Relaxed structures from a DFT study of Al(CH3)3Cl adsorbed on Al-terminated Al3Ti(110)

They can include metastable forms and reference structures, such as a clean host or a free molecule. Learned potentials proposed many of the starting structures, and made any amorphous part.

A slab (Al67C3ClH9Ti18), relaxed in rev-vdW-DF2 with the first 48 atoms held:
98
Lattice="10.842 0 0 -2.7105 12.9145 0 0 0 27.5" pbc="T T F"
Al 1.355 2.152 6
Al 4.066 2.152 6
Al 6.776 2.152 6
Al 9.487 2.152 6
Al -1.355 6.457 6
Al 1.355 6.457 6
Al 4.066 6.457 6
Al 6.776 6.457 6
Al -1.355 10.762 6
Al 1.355 10.762 6
Al 4.066 10.762 6
Al 6.776 10.762 6
Al 0 0 7.355
Ti 2.711 0 7.355
Al 5.421 0 7.355
Ti 8.132 0 7.355
Ti 0 4.305 7.355
Al 2.71 4.305 7.355
Ti 5.421 4.305 7.355
Al 8.132 4.305 7.355
Al 0 8.61 7.355
Ti 2.711 8.61 7.355
Al 5.421 8.61 7.355
Ti 8.131 8.61 7.355
Al 1.355 2.152 8.71
Al 4.066 2.152 8.71
Al 6.776 2.152 8.71
Al 9.487 2.152 8.71
Al -1.355 6.457 8.71
Al 1.355 6.457 8.71
Al 4.066 6.457 8.71
Al 6.776 6.457 8.71
Al -1.355 10.762 8.71
Al 1.355 10.762 8.71
Al 4.066 10.762 8.71
Al 6.776 10.762 8.71
Ti 0 0 10.066
Al 2.711 0 10.066
Ti 5.421 0 10.066
Al 8.132 0 10.066
Al 0 4.305 10.066
Ti 2.71 4.305 10.066
Al 5.421 4.305 10.066
Ti 8.132 4.305 10.066
Ti 0 8.61 10.066
Al 2.711 8.61 10.066
Ti 5.421 8.61 10.066
Al 8.131 8.61 10.066
Al 1.36 2.152 11.38
Al 4.069 2.153 11.406
Al 6.775 2.152 11.383
Al 9.489 2.15 11.432
Al 9.486 6.448 11.425
Al 1.361 6.455 11.395
Al 4.072 6.463 11.408
Al 6.777 6.459 11.386
Al -1.358 10.763 11.414
Al 1.35 10.76 11.411
Al 4.063 10.765 11.411
Al 6.774 10.764 11.413
Ti 2.71 0.003 12.775
Ti 8.123 0.014 12.776
Ti 0.024 4.297 12.75
Ti 5.427 4.309 12.765
Ti 2.711 8.613 12.781
Ti 8.13 8.6 12.792
Al 2.726 4.315 12.949
Al 10.832 0.04 12.995
Al 8.154 4.295 12.958
Al -0.003 8.602 13.003
Al 5.417 8.627 12.962
Al 2.705 12.906 12.961
Al 6.763 2.142 14.021
Al 1.38 2.178 14.016
Al 1.366 6.447 14.034
Al 6.762 6.473 14.019
Al 4.072 2.158 14.058
Al 4.068 6.458 14.063
Al -1.36 10.766 14.067
Al 1.353 10.769 14.067
Al 4.069 10.773 14.068
Al 6.775 10.776 14.068
Al 9.49 2.176 14.242
Al -1.342 6.431 14.172
H 8.922 5.055 15.713
Cl 9.618 2.107 16.576
H 6.373 3.772 16.629
C 9.279 5.504 16.661
H -0.472 5.624 16.675
H 8.75 6.436 16.905
C 6.728 3.648 17.668
Al 8.666 3.97 17.85
H 6.444 2.634 17.994
H 6.144 4.356 18.283
H -0.132 3.791 19.432
C 9.617 3.747 19.555
H 9.377 2.784 20.033
H 9.338 4.54 20.269

A slab (Al67C3ClH9Ti18), relaxed in rev-vdW-DF2 with the first 48 atoms held:
98
Lattice="10.842 0 0 -2.7105 12.9145 0 0 0 27.5" pbc="T T F"
Al 1.355 2.152 6
Al 4.066 2.152 6
Al 6.776 2.152 6
Al 9.487 2.152 6
Al -1.355 6.457 6
Al 1.355 6.457 6
Al 4.066 6.457 6
Al 6.776 6.457 6
Al -1.355 10.762 6
Al 1.355 10.762 6
Al 4.066 10.762 6
Al 6.776 10.762 6
Al 0 0 7.355
Ti 2.711 0 7.355
Al 5.421 0 7.355
Ti 8.132 0 7.355
Ti 0 4.305 7.355
Al 2.71 4.305 7.355
Ti 5.421 4.305 7.355
Al 8.132 4.305 7.355
Al 0 8.61 7.355
Ti 2.711 8.61 7.355
Al 5.421 8.61 7.355
Ti 8.131 8.61 7.355
Al 1.355 2.152 8.71
Al 4.066 2.152 8.71
Al 6.776 2.152 8.71
Al 9.487 2.152 8.71
Al -1.355 6.457 8.71
Al 1.355 6.457 8.71
Al 4.066 6.457 8.71
Al 6.776 6.457 8.71
Al -1.355 10.762 8.71
Al 1.355 10.762 8.71
Al 4.066 10.762 8.71
Al 6.776 10.762 8.71
Ti 0 0 10.066
Al 2.711 0 10.066
Ti 5.421 0 10.066
Al 8.132 0 10.066
Al 0 4.305 10.066
Ti 2.71 4.305 10.066
Al 5.421 4.305 10.066
Ti 8.132 4.305 10.066
Ti 0 8.61 10.066
Al 2.711 8.61 10.066
Ti 5.421 8.61 10.066
Al 8.131 8.61 10.066
Al 1.348 2.15 11.409
Al 4.06 2.155 11.391
Al 6.772 2.155 11.418
Al 9.485 2.157 11.385
Al 1.349 6.461 11.405
Al 4.057 6.458 11.368
Al 9.485 6.459 11.376
Al -1.352 10.762 11.411
Al 1.361 10.768 11.41
Al 4.07 10.766 11.413
Al 6.779 10.762 11.415
Al 6.774 6.446 11.463
Ti 5.391 4.294 12.741
Ti 2.712 0.005 12.781
Ti 8.135 0.022 12.783
Ti -0.007 4.311 12.769
Ti 2.712 8.62 12.774
Ti 8.143 8.602 12.787
Al 2.692 4.301 12.947
Al 5.428 0.034 12.998
Al 8.105 4.324 12.959
Al 0.009 8.634 12.953
Al 5.434 8.588 13.017
Al -2.707 12.909 12.96
Al 9.5 2.147 14.021
Al 4.048 2.176 14.03
Al -1.328 6.485 14.002
Al 4.039 6.452 13.984
Al 1.351 2.159 14.065
Al 1.356 6.463 14.056
Al -1.357 10.763 14.067
Al 1.36 10.77 14.065
Al 4.074 10.782 14.064
Al 6.778 10.768 14.069
Al 6.766 2.19 14.187
Al 6.79 6.465 14.288
H 6.298 4.819 15.816
C 6.703 5.741 16.266
H 3.767 4.021 16.619
Cl 6.948 2.263 16.69
H 7.714 5.684 16.682
H 5.99 6.371 16.813
C 4.132 4.05 17.661
Al 6.087 4.119 17.753
H 3.671 4.93 18.142
H 3.736 3.157 18.17
H 8.255 4.393 19.124
C 7.177 4.406 19.349
H 6.947 5.373 19.824
H 6.991 3.622 20.101

A slab (Al67C3ClH9Ti18), relaxed in rev-vdW-DF2 with the first 48 atoms held:
98
Lattice="10.842 0 0 -2.7105 12.9145 0 0 0 27.5" pbc="T T F"
Al 1.355 2.152 6
Al 4.066 2.152 6
Al 6.776 2.152 6
Al 9.487 2.152 6
Al -1.355 6.457 6
Al 1.355 6.457 6
Al 4.066 6.457 6
Al 6.776 6.457 6
Al -1.355 10.762 6
Al 1.355 10.762 6
Al 4.066 10.762 6
Al 6.776 10.762 6
Al 0 0 7.355
Ti 2.711 0 7.355
Al 5.421 0 7.355
Ti 8.132 0 7.355
Ti 0 4.305 7.355
Al 2.71 4.305 7.355
Ti 5.421 4.305 7.355
Al 8.132 4.305 7.355
Al 0 8.61 7.355
Ti 2.711 8.61 7.355
Al 5.421 8.61 7.355
Ti 8.131 8.61 7.355
Al 1.355 2.152 8.71
Al 4.066 2.152 8.71
Al 6.776 2.152 8.71
Al 9.487 2.152 8.71
Al -1.355 6.457 8.71
Al 1.355 6.457 8.71
Al 4.066 6.457 8.71
Al 6.776 6.457 8.71
Al -1.355 10.762 8.71
Al 1.355 10.762 8.71
Al 4.066 10.762 8.71
Al 6.776 10.762 8.71
Ti 0 0 10.066
Al 2.711 0 10.066
Ti 5.421 0 10.066
Al 8.132 0 10.066
Al 0 4.305 10.066
Ti 2.71 4.305 10.066
Al 5.421 4.305 10.066
Ti 8.132 4.305 10.066
Ti 0 8.61 10.066
Al 2.711 8.61 10.066
Ti 5.421 8.61 10.066
Al 8.131 8.61 10.066
Al 1.355 2.153 11.409
Al 4.068 2.155 11.412
Al 6.776 2.153 11.408
Al 9.489 2.152 11.409
Al -1.353 6.459 11.385
Al 1.35 6.457 11.371
Al 4.06 6.454 11.419
Al 6.78 6.452 11.397
Al -1.359 10.765 11.41
Al 1.357 10.765 11.409
Al 4.064 10.76 11.412
Al 6.776 10.759 11.411
Ti 2.711 0.007 12.789
Ti 0.001 4.307 12.767
Ti 5.424 4.313 12.76
Ti 2.702 8.601 12.762
Ti 8.135 8.603 12.769
Ti 5.421 12.913 12.786
Al -0.003 8.636 12.95
Al 0 -0.001 12.969
Al 5.421 0.004 12.977
Al 2.718 4.329 12.972
Al 8.131 4.314 12.954
Al 5.415 8.559 13.018
Al -1.338 6.469 14.017
Al 1.33 6.473 14
Al 1.355 2.159 14.064
Al 4.074 2.174 14.068
Al 6.773 2.166 14.061
Al 9.486 2.154 14.066
Al 6.815 6.437 14.123
Al 4.06 10.747 14.066
Al -1.36 10.758 14.067
Al 1.359 10.758 14.066
Al 6.776 10.752 14.062
Al 4.053 6.438 14.209
H 6.721 5.245 15.92
H 6.587 7.068 16.299
Cl 3.658 6.477 16.519
C 6.868 6.059 16.661
H 4.903 3.264 16.984
H 7.917 6.069 16.985
C 4.993 3.661 18.011
Al 5.397 5.59 17.978
H 5.787 3.079 18.511
H 4.05 3.434 18.534
H 5.357 7.816 19.303
C 5.231 6.751 19.555
H 4.249 6.643 20.042
H 5.993 6.504 20.312

A slab (Al67C3ClH9Ti18), relaxed in rev-vdW-DF2 with the first 48 atoms held:
98
Lattice="10.842 0 0 -2.7105 12.9145 0 0 0 27.5" pbc="T T F"
Al 1.355 2.152 6
Al 4.066 2.152 6
Al 6.776 2.152 6
Al 9.487 2.152 6
Al -1.355 6.457 6
Al 1.355 6.457 6
Al 4.066 6.457 6
Al 6.776 6.457 6
Al -1.355 10.762 6
Al 1.355 10.762 6
Al 4.066 10.762 6
Al 6.776 10.762 6
Al 0 0 7.355
Ti 2.711 0 7.355
Al 5.421 0 7.355
Ti 8.132 0 7.355
Ti 0 4.305 7.355
Al 2.71 4.305 7.355
Ti 5.421 4.305 7.355
Al 8.132 4.305 7.355
Al 0 8.61 7.355
Ti 2.711 8.61 7.355
Al 5.421 8.61 7.355
Ti 8.131 8.61 7.355
Al 1.355 2.152 8.71
Al 4.066 2.152 8.71
Al 6.776 2.152 8.71
Al 9.487 2.152 8.71
Al -1.355 6.457 8.71
Al 1.355 6.457 8.71
Al 4.066 6.457 8.71
Al 6.776 6.457 8.71
Al -1.355 10.762 8.71
Al 1.355 10.762 8.71
Al 4.066 10.762 8.71
Al 6.776 10.762 8.71
Ti 0 0 10.066
Al 2.711 0 10.066
Ti 5.421 0 10.066
Al 8.132 0 10.066
Al 0 4.305 10.066
Ti 2.71 4.305 10.066
Al 5.421 4.305 10.066
Ti 8.132 4.305 10.066
Ti 0 8.61 10.066
Al 2.711 8.61 10.066
Ti 5.421 8.61 10.066
Al 8.131 8.61 10.066
Al 1.353 2.15 11.388
Al 4.058 2.153 11.407
Al 6.769 2.153 11.388
Al 9.481 2.153 11.42
Al -1.354 6.454 11.413
Al 1.36 6.452 11.41
Al 4.071 6.459 11.409
Al 6.78 6.458 11.415
Al -1.356 10.76 11.37
Al 1.348 10.756 11.405
Al 4.057 10.763 11.377
Al 6.776 10.774 11.462
Ti 8.098 0.012 12.743
Ti 0.002 4.284 12.784
Ti 5.419 4.303 12.779
Ti 2.711 8.604 12.776
Ti 8.139 8.618 12.787
Ti -0.01 12.909 12.768
Al 5.399 0.001 12.945
Al 8.103 12.9 12.94
Al 2.712 4.311 12.959
Al 8.137 4.271 13.003
Al 0.008 8.581 12.952
Al 5.432 8.64 13.024
Al 6.754 2.129 14.026
Al 1.362 2.159 14.023
Al -1.329 10.728 13.989
Al 4.037 10.774 14
Al 4.056 2.147 14.062
Al 1.352 6.445 14.069
Al 9.486 6.447 14.068
Al 4.068 6.452 14.061
Al 6.781 6.46 14.066
Al 1.353 10.757 14.056
Al 9.477 2.104 14.19
Al 6.765 10.796 14.293
H 7.644 12.276 15.901
C 6.939 11.512 16.27
H 5.923 11.852 16.501
Cl 9.414 2.054 16.703
H 7.363 10.753 16.938
H 1.718 0.373 16.968
Al 10.129 0.181 17.836
C 1.241 0.242 17.954
H -1.061 12.23 18.392
H 1.576 1.077 18.59
H 5.121 12.812 18.977
C 6.17 12.804 19.311
H 6.354 11.837 19.808
H 8.985 0.673 20.078

A slab (Al67C3ClH9Ti18), relaxed in rev-vdW-DF2 with the first 48 atoms held:
98
Lattice="10.842 0 0 -2.7105 12.9145 0 0 0 27.5" pbc="T T F"
Al 1.355 2.152 6
Al 4.066 2.152 6
Al 6.776 2.152 6
Al 9.487 2.152 6
Al -1.355 6.457 6
Al 1.355 6.457 6
Al 4.066 6.457 6
Al 6.776 6.457 6
Al -1.355 10.762 6
Al 1.355 10.762 6
Al 4.066 10.762 6
Al 6.776 10.762 6
Al 0 0 7.355
Ti 2.711 0 7.355
Al 5.421 0 7.355
Ti 8.132 0 7.355
Ti 0 4.305 7.355
Al 2.71 4.305 7.355
Ti 5.421 4.305 7.355
Al 8.132 4.305 7.355
Al 0 8.61 7.355
Ti 2.711 8.61 7.355
Al 5.421 8.61 7.355
Ti 8.131 8.61 7.355
Al 1.355 2.152 8.71
Al 4.066 2.152 8.71
Al 6.776 2.152 8.71
Al 9.487 2.152 8.71
Al -1.355 6.457 8.71
Al 1.355 6.457 8.71
Al 4.066 6.457 8.71
Al 6.776 6.457 8.71
Al -1.355 10.762 8.71
Al 1.355 10.762 8.71
Al 4.066 10.762 8.71
Al 6.776 10.762 8.71
Ti 0 0 10.066
Al 2.711 0 10.066
Ti 5.421 0 10.066
Al 8.132 0 10.066
Al 0 4.305 10.066
Ti 2.71 4.305 10.066
Al 5.421 4.305 10.066
Ti 8.132 4.305 10.066
Ti 0 8.61 10.066
Al 2.711 8.61 10.066
Ti 5.421 8.61 10.066
Al 8.131 8.61 10.066
Al 4.067 2.142 11.391
Al 6.775 2.142 11.391
Al 1.357 2.152 11.415
Al 9.486 2.152 11.414
Al -1.352 6.461 11.411
Al 1.353 6.461 11.41
Al 4.064 6.456 11.404
Al 6.778 6.456 11.401
Al -1.355 10.763 11.408
Al 1.354 10.763 11.408
Al 4.067 10.763 11.409
Al 6.775 10.763 11.409
Ti 5.423 4.306 12.745
Ti 2.705 0.001 12.77
Ti 8.136 0.003 12.77
Ti 0 4.309 12.777
Ti 2.71 8.62 12.789
Ti 8.132 8.611 12.784
Al 5.421 0.032 12.922
Al 0 0.002 12.964
Al 2.717 4.316 12.985
Al 8.127 4.312 12.981
Al -0.001 8.614 12.969
Al 5.419 8.617 12.982
Al 6.771 6.456 14.05
Al 4.037 2.149 14.098
Al 6.802 2.149 14.101
Al 1.346 2.15 14.069
Al 9.495 2.152 14.07
Al -1.354 6.456 14.069
Al 1.353 6.462 14.067
Al 4.068 6.453 14.076
Al -1.354 10.77 14.062
Al 1.354 10.78 14.061
Al 4.066 10.783 14.065
Al 6.775 10.773 14.062
Cl 5.416 1.919 16.186
H 3.678 4.696 16.245
H 7.632 4.598 16.273
H 4.631 6.116 16.768
C 4.196 5.156 17.105
C 7.496 4.41 17.354
H 8.209 3.618 17.64
Al 5.625 3.95 17.804
H 7.814 5.33 17.876
H 3.425 5.39 17.857
H 4.219 2.479 19.416
C 5.228 2.922 19.434
H 5.947 2.105 19.604
H 5.271 3.576 20.322
